Relaxed point defects in TlScSe2 (R-3m)

Each is one defect in a periodic cell, named by the atoms that it adds and removes. Nearby atoms may have rearranged, and its site needn't be the most stable one. Unless it was free, the lattice is the bulk crystal's, which may come from another functional.

One Se vacancy (Sc12Se23Tl12, charge +2), relaxed in r2SCAN+rVV10:
47
Lattice="-7.8612 2.2693 -7.6651 -1.9653 -7.9427 -7.6651 -9.8265 1.1347 7.6651" pbc="T T T"
Sc -9.817 -3.152 -11.657
Se -5.953 -5.691 -10.016
Se -11.742 -2.277 -10.009
Se -7.901 -2.305 -10.016
Tl -3.957 -4.573 -7.688
Tl -15.732 -4.512 -7.702
Tl -9.795 -1.119 -7.693
Tl -5.94 -1.134 -7.69
Tl -7.871 2.264 -7.649
Tl -7.894 -4.552 -7.485
Tl -11.77 -4.544 -7.481
Se -13.741 -3.416 -5.36
Se -5.914 -3.411 -5.361
Se -11.877 -0.05 -5.406
Se -7.844 -6.812 -5.32
Se -17.742 -3.434 -5.28
Se -9.824 -3.38 -5.317
Se -3.853 -6.849 -5.234
Se -7.864 0.093 -5.233
Sc -10.052 1.009 -3.973
Sc -5.683 1.018 -3.988
Sc -13.722 -5.668 -3.81
Sc -9.808 -5.659 -3.814
Sc -5.869 -5.673 -3.825
Sc -15.748 -2.282 -3.846
Sc -11.822 -2.299 -3.804
Sc -3.935 -2.272 -3.817
Sc -7.85 -2.24 -3.823
Sc -13.797 1.127 -3.809
Se -11.797 -4.535 -2.302
Se -7.851 -4.529 -2.337
Se -13.797 -1.155 -2.308
Se -9.823 -1.099 -2.338
Se -5.876 -1.089 -2.34
Se -1.969 -1.135 -2.327
Se -15.723 2.265 -2.307
Se -11.76 2.259 -2.34
Tl -5.931 -3.427 -0.07
Tl -11.756 0.026 -0.144
Tl -9.809 -3.422 -0.037
Tl -3.904 0.022 -0.028
Tl -7.857 0.035 0.175
Se -11.785 -2.171 2.239
Se -13.673 1.098 2.245
Se -7.864 -2.242 2.3
Se -9.813 1.144 2.344
Sc -9.809 -1.106 3.852

One interstitial Se atom (Sc12Se25Tl12, charge -2), relaxed in r2SCAN+rVV10:
49
Lattice="-7.8612 2.2693 -7.6651 -1.9653 -7.9427 -7.6651 -9.8265 1.1347 7.6651" pbc="T T T"
Se -11.796 -4.582 -12.818
Sc -9.817 -3.427 -11.396
Se -5.898 -5.587 -9.979
Se -7.793 -2.306 -9.982
Se -11.788 -2.206 -9.999
Se -9.832 -5.675 -9.853
Tl -3.902 -4.994 -7.694
Tl -11.795 -4.524 -7.667
Tl -7.753 -4.471 -7.654
Tl -9.766 -1.103 -7.706
Tl -6.27 -0.909 -7.689
Tl -15.778 -4.617 -7.629
Tl -7.911 2.235 -7.633
Se -7.849 -6.794 -5.362
Se -13.756 -3.424 -5.412
Se -9.81 -3.397 -5.361
Se -11.732 0.034 -5.399
Se -17.749 -3.437 -5.328
Se -6.12 -3.533 -5.175
Se -7.899 0.022 -5.155
Sc -3.927 -2.268 -4.245
Sc -15.712 -2.259 -3.924
Sc -11.809 -2.259 -3.925
Sc -13.757 1.116 -3.926
Sc -9.787 -5.651 -3.824
Sc -13.741 -5.647 -3.778
Sc -5.931 -5.688 -3.714
Sc -7.889 -2.291 -3.716
Sc -9.854 1.119 -3.726
Sc -5.91 1.159 -3.733
Se -13.76 -1.134 -2.576
Se -11.75 -4.494 -2.366
Se -2 -1.153 -2.366
Se -15.665 2.279 -2.363
Se -9.891 -1.187 -2.3
Se -5.839 -1.161 -2.334
Se -11.868 2.241 -2.299
Se -7.902 -4.561 -2.187
Tl -9.922 -3.412 0.038
Tl -5.862 -3.385 -0.03
Tl -7.847 -0.012 -0.013
Tl -3.876 0.034 -0.041
Tl -11.454 0.194 -0.016
Se -13.795 -1.167 0.606
Se -7.877 -2.251 2.252
Se -9.777 1.165 2.44
Se -11.579 -2.4 2.452
Se -13.761 1.382 2.451
Sc -9.798 -1.135 3.884

One interstitial Se atom (Sc12Se25Tl12, charge -1, atomic moments summing to 0.7 μB), relaxed in r2SCAN+rVV10:
49
Lattice="-7.8612 2.2693 -7.6651 -1.9653 -7.9427 -7.6651 -9.8265 1.1347 7.6651" pbc="T T T"
Sc -9.791 -3.406 -11.424
Se -5.85 -5.616 -9.994
Se -7.794 -2.262 -10.006
Se -11.747 -2.207 -9.988
Se -9.783 -5.644 -9.865
Tl -3.798 -5.131 -7.78
Tl -6.381 -0.73 -7.79
Tl -11.761 -4.503 -7.653
Tl -7.695 -4.44 -7.687
Tl -9.807 -1.084 -7.711
Tl -15.776 -4.549 -7.645
Se -4.53 -2.596 -6.859
Se -7.776 -6.815 -5.371
Se -13.736 -3.382 -5.403
Se -9.787 -3.329 -5.366
Se -11.716 0.041 -5.359
Se -17.711 -3.419 -5.314
Se -3.916 -6.843 -5.158
Se -7.881 0.031 -5.152
Se -6.183 -3.571 -5.045
Sc -3.961 -2.282 -4.118
Sc -13.708 -5.646 -3.85
Sc -9.753 -5.636 -3.939
Sc -15.684 -2.249 -3.891
Sc -11.793 -2.24 -3.891
Sc -13.731 1.116 -3.892
Sc -5.871 -5.777 -3.662
Sc -7.932 -2.197 -3.658
Sc -9.823 1.136 -3.697
Sc -5.878 1.17 -3.75
Se -13.748 -1.131 -2.455
Se -11.686 -4.522 -2.445
Se -1.952 -1.13 -2.4
Se -15.655 2.341 -2.444
Se -5.818 -1.126 -2.316
Se -7.878 -4.552 -2.244
Se -9.901 -1.133 -2.215
Se -11.826 2.202 -2.216
Tl -11.772 -6.794 -0.015
Tl -9.857 -3.448 0.021
Tl -5.852 -3.381 -0.023
Tl -7.817 0.006 0.009
Tl -3.87 -0.007 -0.043
Tl -11.856 -0.031 0.08
Se -7.83 -2.264 2.261
Se -9.784 1.158 2.279
Se -11.622 -2.346 2.382
Se -13.736 1.328 2.393
Sc -9.782 -1.111 3.808

One interstitial Sc atom (Sc13Se24Tl12, charge +3), relaxed in r2SCAN+rVV10:
49
Lattice="-7.8612 2.2693 -7.6651 -1.9653 -7.9427 -7.6651 -9.8265 1.1347 7.6651" pbc="T T T"
Tl -9.781 -5.647 -15.23
Sc -9.878 -3.461 -11.493
Se -5.92 -5.756 -10.019
Se -9.852 -5.689 -9.979
Se -11.805 -2.294 -9.971
Se -7.944 -2.244 -10.022
Tl -3.96 -5.062 -7.953
Tl -6.364 -0.911 -7.958
Tl -15.7 -4.488 -7.667
Tl -7.878 -4.548 -7.716
Tl -11.759 -4.438 -7.577
Tl -13.795 -1.158 -7.629
Tl -9.956 -1.117 -7.6
Se -5.805 -3.352 -5.397
Se -7.831 -6.81 -5.325
Se -3.94 -6.832 -5.343
Se -17.682 -3.401 -5.293
Se -13.764 -3.37 -5.259
Se -9.815 -3.373 -5.323
Se -7.887 0.003 -5.349
Se -11.853 -0.035 -5.247
Sc -9.777 -5.644 -3.858
Sc -13.705 -5.669 -3.849
Sc -5.877 -5.674 -3.836
Sc -15.762 -2.293 -3.772
Sc -11.775 -2.289 -3.776
Sc -7.852 -2.249 -3.837
Sc -9.847 1.119 -3.843
Sc -5.969 1.117 -3.83
Sc -13.763 1.164 -3.776
Sc -3.901 -2.255 -3.586
Se -7.827 -4.517 -2.369
Se -11.762 -4.569 -2.325
Se -9.79 -1.151 -2.315
Se -5.92 -1.136 -2.305
Se -1.916 -1.104 -2.295
Se -15.737 2.305 -2.325
Se -11.784 2.309 -2.316
Se -13.767 -1.141 -2.011
Tl -11.324 0.272 -0.271
Tl -9.775 -3.41 0.003
Tl -3.981 -0.117 0.066
Tl -7.758 -0.025 0.085
Sc -13.742 -1.122 0.81
Se -11.862 -2.227 2.275
Se -13.753 1.057 2.276
Se -9.79 1.156 2.308
Se -7.834 -2.291 2.408
Sc -9.802 -1.092 3.813

One interstitial Sc atom (Sc13Se24Tl12, charge +2, atomic moments summing to 0.6 μB), relaxed in r2SCAN+rVV10:
49
Lattice="-7.8612 2.2693 -7.6651 -1.9653 -7.9427 -7.6651 -9.8265 1.1347 7.6651" pbc="T T T"
Sc -9.871 -3.451 -11.483
Se -9.844 -5.683 -9.955
Se -5.92 -5.745 -10.015
Se -11.797 -2.278 -9.975
Se -7.933 -2.248 -10.015
Tl -3.936 -5.12 -7.892
Tl -6.398 -0.86 -7.896
Tl -7.855 -4.534 -7.688
Tl -15.718 -4.493 -7.646
Tl -11.761 -4.437 -7.598
Tl -13.786 -1.152 -7.646
Tl -9.942 -1.118 -7.619
Tl -7.873 2.258 -7.605
Se -5.835 -3.37 -5.401
Se -7.827 -6.81 -5.332
Se -3.937 -6.84 -5.3
Se -17.693 -3.406 -5.305
Se -13.765 -3.368 -5.259
Se -9.814 -3.37 -5.328
Se -7.893 0.008 -5.307
Se -11.841 -0.028 -5.243
Sc -9.773 -5.643 -3.862
Sc -13.72 -5.679 -3.845
Sc -5.873 -5.66 -3.83
Sc -15.769 -2.296 -3.776
Sc -11.773 -2.292 -3.774
Sc -7.836 -2.254 -3.831
Sc -9.846 1.119 -3.806
Sc -5.962 1.12 -3.822
Sc -13.765 1.168 -3.775
Sc -3.911 -2.26 -3.714
Se -7.828 -4.518 -2.362
Se -11.748 -4.565 -2.337
Se -9.794 -1.164 -2.308
Se -5.904 -1.133 -2.312
Se -1.939 -1.116 -2.303
Se -15.724 2.317 -2.336
Se -11.797 2.311 -2.308
Se -13.765 -1.139 -2.034
Tl -11.292 0.288 -0.222
Tl -9.789 -3.421 0.021
Tl -3.971 -0.108 0.045
Tl -7.755 -0.029 0.065
Sc -13.75 -1.13 0.728
Se -11.836 -2.242 2.258
Se -13.757 1.086 2.254
Se -9.789 1.157 2.33
Se -7.834 -2.292 2.407
Sc -9.816 -1.098 3.819

One interstitial Tl atom (Sc12Se24Tl13, charge +3), loosely relaxed in r2SCAN+rVV10:
49
Lattice="-7.8612 2.2693 -7.6651 -1.9653 -7.9427 -7.6651 -9.8265 1.1347 7.6651" pbc="T T T"
Tl -9.823 -5.67 -15.296
Sc -9.857 -3.51 -11.298
Se -9.93 -5.734 -9.85
Se -5.92 -5.65 -9.882
Se -11.827 -2.298 -9.898
Se -7.853 -2.305 -9.882
Tl -15.757 -4.477 -7.607
Tl -11.823 -4.519 -7.55
Tl -7.859 -4.538 -7.603
Tl -13.763 -1.136 -7.577
Tl -9.829 -1.125 -7.603
Se -5.789 -3.343 -5.356
Se -7.867 -6.772 -5.325
Se -3.894 -6.777 -5.306
Se -13.797 -3.438 -5.281
Se -9.799 -3.425 -5.328
Se -11.794 -0.001 -5.299
Se -7.815 0.018 -5.308
Se -17.758 -3.444 -5.241
Sc -5.864 -5.567 -3.906
Sc -11.794 -2.342 -3.904
Sc -7.754 -2.294 -3.909
Sc -13.82 1.17 -3.903
Sc -9.797 1.151 -3.92
Sc -15.833 -2.335 -3.835
Sc -9.715 -5.607 -3.709
Sc -13.753 -5.599 -3.642
Sc -3.957 -2.286 -3.624
Sc -5.999 1.16 -3.633
Se -13.823 -1.172 -2.364
Se -9.734 -1.238 -2.372
Se -11.837 2.397 -2.371
Se -11.75 -4.504 -2.265
Se -7.79 -4.497 -2.302
Se -15.672 2.289 -2.264
Se -5.939 -1.151 -2.235
Se -1.96 -1.131 -2.246
Tl -11.739 0.028 -1.271
Tl -13.725 -3.424 0.003
Tl -15.723 0.037 0.002
Tl -9.793 -3.464 0.063
Tl -7.857 -0.04 0.116
Tl -3.925 -0.008 0.062
Tl -11.844 -0.03 1.394
Se -7.91 -2.288 2.386
Se -11.746 -2.398 2.494
Se -13.848 1.241 2.49
Se -9.757 1.172 2.482
Sc -9.761 -1.169 4.025

One interstitial Tl atom (Sc12Se24Tl13, charge +1), loosely relaxed in r2SCAN+rVV10:
49
Lattice="-7.8612 2.2693 -7.6651 -1.9653 -7.9427 -7.6651 -9.8265 1.1347 7.6651" pbc="T T T"
Sc -9.836 -3.42 -11.468
Se -5.87 -5.662 -10.068
Se -7.839 -2.257 -10.069
Se -9.854 -5.684 -9.989
Se -11.761 -2.287 -9.903
Tl -5.745 -3.316 -8.261
Tl -11.847 -4.565 -7.69
Tl -15.708 -4.505 -7.681
Tl -13.719 -1.111 -7.661
Tl -9.756 -1.138 -7.672
Tl -8.283 -4.788 -7.508
Se -17.742 -3.435 -5.389
Se -13.746 -3.423 -5.428
Se -11.756 0.019 -5.394
Se -7.82 -6.793 -5.331
Se -9.788 -3.378 -5.334
Se -3.961 -6.844 -5.223
Se -7.905 -0.006 -5.226
Se -5.901 -3.408 -5.149
Sc -15.741 -2.279 -4.028
Sc -13.73 -5.679 -3.875
Sc -9.825 -5.675 -3.873
Sc -11.783 -2.27 -3.915
Sc -13.75 1.141 -3.911
Sc -9.88 1.104 -3.758
Sc -5.914 1.136 -3.797
Sc -5.9 -5.663 -3.718
Sc -7.853 -2.276 -3.72
Sc -3.951 -2.281 -3.729
Se -13.72 -1.116 -2.488
Se -11.779 -4.539 -2.418
Se -15.72 2.276 -2.418
Se -9.881 -1.164 -2.284
Se -1.94 -1.119 -2.316
Se -11.843 2.237 -2.281
Se -7.904 -4.562 -2.248
Se -5.897 -1.099 -2.235
Tl -9.792 -3.405 -0.016
Tl -11.891 -0.056 -0.009
Tl -7.914 -0.031 -0.028
Tl -3.898 0.06 -0.008
Tl -13.238 -3.817 0.267
Tl -15.805 0.655 0.276
Se -7.872 -2.248 2.239
Se -9.831 1.132 2.271
Se -11.832 -2.256 2.375
Se -13.768 1.103 2.382
Sc -9.825 -1.11 3.787
Tl -9.845 1.12 7.548

One interstitial Tl atom (Sc12Se24Tl13, charge +2, atomic moments summing to 0.8 μB), relaxed in r2SCAN+rVV10:
49
Lattice="-7.8612 2.2693 -7.6651 -1.9653 -7.9427 -7.6651 -9.8265 1.1347 7.6651" pbc="T T T"
Tl -9.811 -5.664 -15.282
Sc -9.846 -3.511 -11.284
Se -5.913 -5.639 -9.86
Se -11.836 -2.304 -9.882
Se -7.841 -2.303 -9.86
Se -9.948 -5.743 -9.836
Tl -11.851 -4.557 -7.557
Tl -15.734 -4.519 -7.603
Tl -7.859 -4.538 -7.604
Tl -13.774 -1.143 -7.592
Tl -9.827 -1.13 -7.603
Se -5.772 -3.334 -5.372
Se -7.88 -6.774 -5.348
Se -3.884 -6.772 -5.325
Se -13.797 -3.448 -5.286
Se -9.808 -3.437 -5.349
Se -11.8 -0.003 -5.31
Se -7.806 0.022 -5.325
Se -17.754 -3.442 -5.24
Sc -5.874 -5.566 -3.924
Sc -11.79 -2.337 -3.904
Sc -7.758 -2.306 -3.927
Sc -13.814 1.172 -3.902
Sc -9.793 1.154 -3.932
Sc -15.821 -2.326 -3.831
Sc -9.726 -5.615 -3.712
Sc -13.757 -5.604 -3.64
Sc -3.962 -2.287 -3.612
Sc -5.997 1.171 -3.618
Se -9.687 -1.255 -2.443
Se -13.848 -1.188 -2.403
Se -11.826 2.449 -2.44
Se -11.75 -4.493 -2.258
Se -7.793 -4.5 -2.304
Se -15.663 2.283 -2.258
Se -5.949 -1.157 -2.219
Se -1.956 -1.13 -2.234
Tl -11.714 0.042 -1.29
Tl -13.695 -3.386 0.011
Tl -15.675 0.042 0.011
Tl -9.813 -3.424 0.062
Tl -7.907 -0.044 0.108
Tl -3.928 -0.004 0.06
Tl -11.867 -0.042 1.413
Se -7.919 -2.281 2.38
Se -9.732 1.189 2.524
Se -11.755 -2.448 2.562
Se -13.895 1.256 2.563
Sc -9.768 -1.17 4.025

Se in place of one Sc atom (Sc11Se25Tl12, charge -1), relaxed in r2SCAN+rVV10:
48
Lattice="-7.8612 2.2693 -7.6651 -1.9653 -7.9427 -7.6651 -9.8265 1.1347 7.6651" pbc="T T T"
Sc -9.84 -3.43 -11.5
Se -9.822 -5.701 -9.989
Se -5.862 -5.688 -10.03
Se -7.918 -2.35 -9.986
Se -11.782 -2.273 -9.949
Tl -15.78 -4.563 -7.753
Tl -5.896 -1.42 -7.753
Tl -3.917 -4.59 -7.668
Tl -11.73 -4.53 -7.597
Tl -7.851 -4.54 -7.572
Tl -9.83 -0.872 -7.586
Se -9.782 -3.039 -5.676
Se -17.694 -3.396 -5.366
Se -13.755 -3.384 -5.397
Se -7.8 0.063 -5.357
Se -3.964 -6.813 -5.312
Se -5.872 -3.485 -5.27
Se -11.87 0.087 -5.333
Se -7.916 -6.825 -5.247
Sc -11.727 -2.242 -3.974
Sc -13.745 -5.664 -3.916
Se -9.826 -5.695 -3.856
Sc -7.869 -2.229 -3.933
Sc -5.878 1.148 -3.851
Sc -5.907 -5.694 -3.761
Sc -15.732 -2.297 -3.849
Sc -3.927 -2.28 -3.844
Sc -9.822 1.139 -3.832
Sc -13.815 1.089 -3.7
Se -11.742 -4.539 -2.432
Se -7.945 -4.527 -2.389
Se -9.818 -1.146 -2.379
Se -1.99 -1.072 -2.413
Se -13.681 -1.239 -2.344
Se -5.903 -1.139 -2.35
Se -11.788 2.238 -2.279
Se -15.765 1.881 -2.003
Tl -9.846 -3.418 -0.053
Tl -5.926 -3.421 -0.04
Tl -11.757 -0.004 0.001
Tl -7.837 -0.016 0.015
Tl -3.937 0.02 -0.029
Se -11.779 -2.278 2.325
Se -13.759 1.117 2.264
Se -7.863 -2.277 2.369
Se -9.725 1.109 2.379
Sc -9.815 -1.2 3.921
Tl -9.835 1.113 7.55

Se in place of one Sc atom (Sc11Se25Tl12, charge -3), loosely relaxed in r2SCAN+rVV10:
48
Lattice="-7.8612 2.2693 -7.6651 -1.9653 -7.9427 -7.6651 -9.8265 1.1347 7.6651" pbc="T T T"
Sc -9.863 -3.383 -11.506
Se -7.888 -2.237 -10.096
Se -5.932 -5.654 -10.037
Se -9.821 -5.64 -9.957
Se -11.789 -2.261 -9.993
Tl -15.773 -4.502 -7.755
Tl -2.089 -7.897 -7.703
Tl -7.857 -4.363 -7.656
Tl -5.906 -1.339 -7.639
Tl -11.743 -4.498 -7.532
Tl -9.816 -1.128 -7.455
Se -7.442 -6.767 -5.861
Se -17.73 -3.392 -5.391
Se -13.765 -3.36 -5.401
Se -9.789 -3.32 -5.343
Se -7.871 0.03 -5.295
Se -3.962 -6.783 -5.249
Se -5.96 -3.411 -5.21
Se -11.759 0.025 -5.244
Se -9.036 -6.771 -3.924
Sc -13.75 -5.657 -3.924
Sc -15.765 -2.243 -3.899
Sc -6.072 -5.693 -3.759
Sc -11.768 -2.319 -3.829
Sc -3.96 -2.279 -3.842
Sc -13.787 1.192 -3.835
Sc -9.834 1.176 -3.775
Sc -5.919 1.176 -3.845
Sc -7.894 -2.269 -3.738
Se -1.96 -1.123 -2.477
Se -13.81 -1.149 -2.414
Se -11.911 -4.531 -2.309
Se -9.867 -1.11 -2.26
Se -5.868 -1.04 -2.304
Se -11.803 2.264 -2.257
Se -7.694 -4.325 -2.044
Se -15.934 2.023 -1.959
Tl -13.812 -3.411 -0.186
Tl -9.9 -3.426 -0.135
Tl -5.772 -3.284 -0.07
Tl -3.691 -0.165 -0.12
Tl -11.935 -0.037 0.087
Tl -7.877 0.055 0.051
Se -10.052 1.077 2.109
Se -11.849 -2.29 2.298
Se -7.862 -2.25 2.254
Se -13.855 1.147 2.291
Sc -9.816 -1.072 3.731

Sc in place of one Se atom (Sc13Se23Tl12, charge +1, atomic moments summing to 1.4 μB), loosely relaxed in r2SCAN+rVV10:
48
Lattice="-7.8612 2.2693 -7.6651 -1.9653 -7.9427 -7.6651 -9.8265 1.1347 7.6651" pbc="T T T"
Se -11.597 -4.652 -12.733
Sc -9.611 -3.135 -11.747
Se -11.678 -2.257 -10.032
Se -7.839 -2.249 -9.983
Se -5.936 -5.71 -9.95
Sc -11.213 -4.86 -9.908
Tl -8.101 -4.653 -7.938
Tl -3.982 -4.637 -7.662
Tl -15.647 -4.531 -7.664
Tl -9.782 -1.165 -7.661
Tl -5.885 -1.227 -7.635
Tl -11.802 -4.478 -7.054
Se -7.832 -6.845 -5.362
Se -11.915 -0.151 -5.426
Se -17.603 -3.435 -5.344
Se -9.792 -3.43 -5.298
Se -5.838 -3.427 -5.336
Se -7.778 -0.039 -5.323
Se -13.764 -3.428 -5.241
Sc -9.943 0.805 -4.064
Sc -5.888 -5.681 -3.89
Sc -5.782 1.083 -3.896
Sc -13.728 -5.714 -3.754
Sc -9.753 -5.705 -3.806
Sc -11.8 -2.355 -3.754
Sc -7.777 -2.312 -3.829
Sc -3.898 -2.261 -3.841
Sc -13.772 1.101 -3.844
Sc -15.709 -2.26 -3.744
Se -11.739 2.196 -2.38
Se -11.751 -4.586 -2.273
Se -7.799 -4.575 -2.338
Se -9.786 -1.204 -2.35
Se -1.938 -1.162 -2.292
Se -5.845 -1.113 -2.336
Se -15.664 2.251 -2.267
Se -13.72 -1.174 -2.241
Tl -7.871 0.257 -0.33
Tl -11.71 0.055 -0.072
Tl -9.724 -3.348 0.019
Tl -6.03 -3.334 -0.025
Tl -3.893 0.012 0.049
Tl -17.652 3.385 0.003
Se -11.741 -2.09 2.211
Se -13.704 1.153 2.31
Se -7.844 -2.293 2.393
Se -9.773 1.144 2.37
Sc -9.754 -1.094 3.87

Sc in place of one Se atom (Sc13Se23Tl12, charge +3, atomic moments summing to 1.1 μB), loosely relaxed in r2SCAN+rVV10:
48
Lattice="-7.8612 2.2693 -7.6651 -1.9653 -7.9427 -7.6651 -9.8265 1.1347 7.6651" pbc="T T T"
Sc -9.795 -3.21 -11.653
Se -11.7 -2.198 -10.083
Se -5.904 -5.697 -10.044
Se -7.884 -2.269 -10.044
Tl -3.967 -4.682 -7.721
Tl -7.972 -4.6 -7.674
Tl -15.702 -4.458 -7.719
Tl -6.039 -1.093 -7.723
Tl -9.733 -0.988 -7.732
Tl -11.642 -3.961 -7.485
Se -13.736 -3.368 -5.359
Se -5.862 -3.383 -5.426
Se -11.819 -0.019 -5.38
Se -7.733 -6.804 -5.31
Se -3.83 -6.817 -5.284
Se -17.713 -3.422 -5.315
Se -9.755 -3.3 -5.307
Se -7.819 0.092 -5.282
Sc -9.931 1.075 -3.981
Sc -5.711 1.063 -3.984
Sc -13.687 -5.636 -3.906
Sc -9.74 -5.626 -3.895
Sc -5.793 -5.596 -3.862
Sc -15.761 -2.292 -3.856
Sc -7.746 -2.218 -3.857
Sc -3.863 -2.233 -3.91
Sc -11.804 -2.27 -3.83
Sc -13.76 1.122 -3.83
Se -11.744 -4.542 -2.394
Se -7.804 -4.507 -2.388
Se -13.801 -1.161 -2.359
Se -5.784 -1.094 -2.414
Se -1.884 -1.09 -2.443
Se -15.7 2.31 -2.395
Se -9.753 -1.042 -2.257
Se -11.677 2.286 -2.261
Sc -9.85 1.126 -0.681
Tl -11.733 -6.774 -0.058
Tl -9.746 -3.431 -0.051
Tl -5.859 -3.379 -0.094
Tl -3.753 0.006 -0.069
Tl -12.311 -0.302 -0.015
Tl -7.289 -0.142 0.179
Se -9.772 1.164 2.057
Se -11.724 -2.225 2.207
Se -13.684 1.169 2.209
Se -7.816 -2.265 2.303
Sc -9.759 -1.098 3.759

Sc in place of one Se atom (Sc13Se23Tl12, charge +5), loosely relaxed in r2SCAN+rVV10:
48
Lattice="-7.8612 2.2693 -7.6651 -1.9653 -7.9427 -7.6651 -9.8265 1.1347 7.6651" pbc="T T T"
Se -11.451 -4.714 -12.501
Sc -9.525 -3.012 -11.866
Se -5.938 -5.71 -10.016
Se -7.872 -2.334 -10.017
Se -11.729 -2.213 -10.026
Sc -11.525 -4.667 -9.861
Tl -15.679 -4.507 -7.685
Tl -9.74 -1.159 -7.659
Tl -7.852 -4.578 -7.509
Tl -11.692 -4.56 -6.962
Se -11.96 -0.162 -5.484
Se -7.828 -6.872 -5.361
Se -17.619 -3.443 -5.374
Se -5.855 -3.419 -5.405
Se -13.705 -3.46 -5.345
Se -9.78 -3.408 -5.275
Se -7.79 0 -5.313
Sc -10.031 0.702 -4.168
Sc -6.035 -5.59 -3.963
Sc -5.661 1.027 -4.011
Sc -3.888 -2.181 -3.9
Sc -13.85 1.037 -3.867
Sc -13.706 -5.704 -3.77
Sc -9.787 -5.709 -3.787
Sc -11.811 -2.354 -3.769
Sc -15.698 -2.305 -3.819
Sc -7.77 -2.241 -3.811
Se -7.816 -4.554 -2.372
Se -11.781 2.216 -2.377
Se -11.758 -4.581 -2.291
Se -13.754 -1.188 -2.284
Se -1.953 -1.183 -2.32
Se -9.784 -1.11 -2.345
Se -5.823 -1.079 -2.343
Se -15.677 2.236 -2.281
Tl -13.742 -3.517 -0.098
Tl -9.779 -3.428 -0.092
Tl -5.99 -3.447 -0.057
Tl -11.728 0.044 -0.111
Tl -3.845 -0.004 -0.104
Tl -15.694 -0.016 -0.046
Tl -7.841 -0.028 0.144
Se -11.746 -2.049 2.15
Se -13.637 1.133 2.225
Se -7.878 -2.283 2.309
Se -9.774 1.115 2.361
Sc -9.764 -1.093 3.885
Tl -9.818 1.108 7.615

Sc in place of one Se atom (Sc13Se23Tl12, charge -1), loosely relaxed in r2SCAN+rVV10:
48
Lattice="-7.8612 2.2693 -7.6651 -1.9653 -7.9427 -7.6651 -9.8265 1.1347 7.6651" pbc="T T T"
Se -11.588 -4.683 -12.749
Sc -9.662 -3.087 -11.882
Se -11.648 -2.286 -10.157
Se -5.95 -5.721 -9.967
Se -7.897 -2.29 -10.043
Sc -11.075 -4.867 -9.876
Tl -8.167 -4.615 -7.877
Tl -4 -4.641 -7.659
Tl -9.859 -1.239 -7.697
Tl -5.906 -1.24 -7.664
Tl -15.606 -4.569 -7.649
Tl -7.871 2.202 -7.645
Tl -11.821 -4.315 -7.197
Se -17.598 -3.452 -5.38
Se -5.878 -3.445 -5.376
Se -11.897 -0.195 -5.412
Se -7.785 -0.103 -5.375
Se -7.856 -6.854 -5.345
Se -13.769 -3.451 -5.202
Se -9.796 -3.461 -5.231
Sc -9.918 0.79 -4.091
Sc -5.887 -5.69 -3.931
Sc -3.89 -2.281 -3.897
Sc -5.861 1.087 -3.865
Sc -9.758 -5.723 -3.755
Sc -7.778 -2.335 -3.812
Sc -13.72 1.1 -3.83
Sc -13.728 -5.732 -3.749
Sc -11.804 -2.368 -3.734
Sc -15.713 -2.26 -3.745
Se -11.65 2.204 -2.456
Se -7.768 -4.603 -2.312
Se -9.784 -1.21 -2.34
Se -5.843 -1.17 -2.34
Se -1.949 -1.189 -2.312
Se -11.751 -4.6 -2.225
Se -13.711 -1.187 -2.223
Se -15.652 2.218 -2.249
Tl -7.916 0.445 -0.424
Tl -11.62 0.217 -0.061
Tl -5.983 -3.367 -0.018
Tl -9.689 -3.321 0.011
Tl -3.967 0.006 0.035
Se -11.706 -2.029 2.129
Se -13.745 1.153 2.321
Se -7.82 -2.301 2.388
Se -9.754 1.167 2.401
Sc -9.752 -1.081 3.851

Sc in place of one Se atom (Sc13Se23Tl12, charge -3), loosely relaxed in r2SCAN+rVV10:
48
Lattice="-7.8612 2.2693 -7.6651 -1.9653 -7.9427 -7.6651 -9.8265 1.1347 7.6651" pbc="T T T"
Se -11.588 -4.652 -12.699
Sc -9.567 -3.181 -11.643
Se -11.726 -2.261 -10.157
Se -7.711 -2.16 -9.962
Se -5.851 -5.625 -9.923
Sc -11.299 -4.905 -9.84
Tl -8.676 -5.088 -9.023
Tl -9.828 -1.574 -7.722
Tl -3.9 -4.616 -7.566
Tl -15.519 -4.533 -7.64
Tl -7.944 2.197 -7.627
Tl -11.755 -4.358 -7.191
Se -5.913 -3.454 -5.469
Se -11.875 -0.181 -5.451
Se -17.543 -3.399 -5.386
Se -7.768 -0.068 -5.357
Se -7.911 -6.823 -5.266
Se -9.797 -3.529 -5.216
Se -13.747 -3.445 -5.185
Sc -9.924 0.797 -4.05
Sc -5.93 -5.647 -3.959
Sc -3.883 -2.305 -3.958
Sc -7.79 -2.352 -3.882
Sc -11.779 -2.362 -3.756
Sc -13.725 1.097 -3.85
Sc -5.845 1.117 -3.848
Sc -13.733 -5.72 -3.687
Sc -15.637 -2.214 -3.749
Sc -9.765 -5.711 -3.639
Se -5.827 -1.204 -2.459
Se -11.782 2.197 -2.467
Se -9.785 -1.272 -2.401
Se -7.738 -4.556 -2.292
Se -2.005 -1.19 -2.254
Se -11.749 -4.573 -2.158
Se -13.646 -1.149 -2.23
Se -15.655 2.244 -2.168
Tl -7.942 0.287 -0.334
Tl -6.011 -3.194 0.001
Tl -15.589 -0.054 0.038
Tl -4.263 0.203 0.007
Tl -11.293 0.326 -0.028
Tl -9.689 -3.285 0.053
Se -11.659 -2.118 2.226
Se -13.667 1.177 2.326
Se -7.84 -2.254 2.417
Se -9.737 1.197 2.552
Sc -9.765 -1.066 3.924
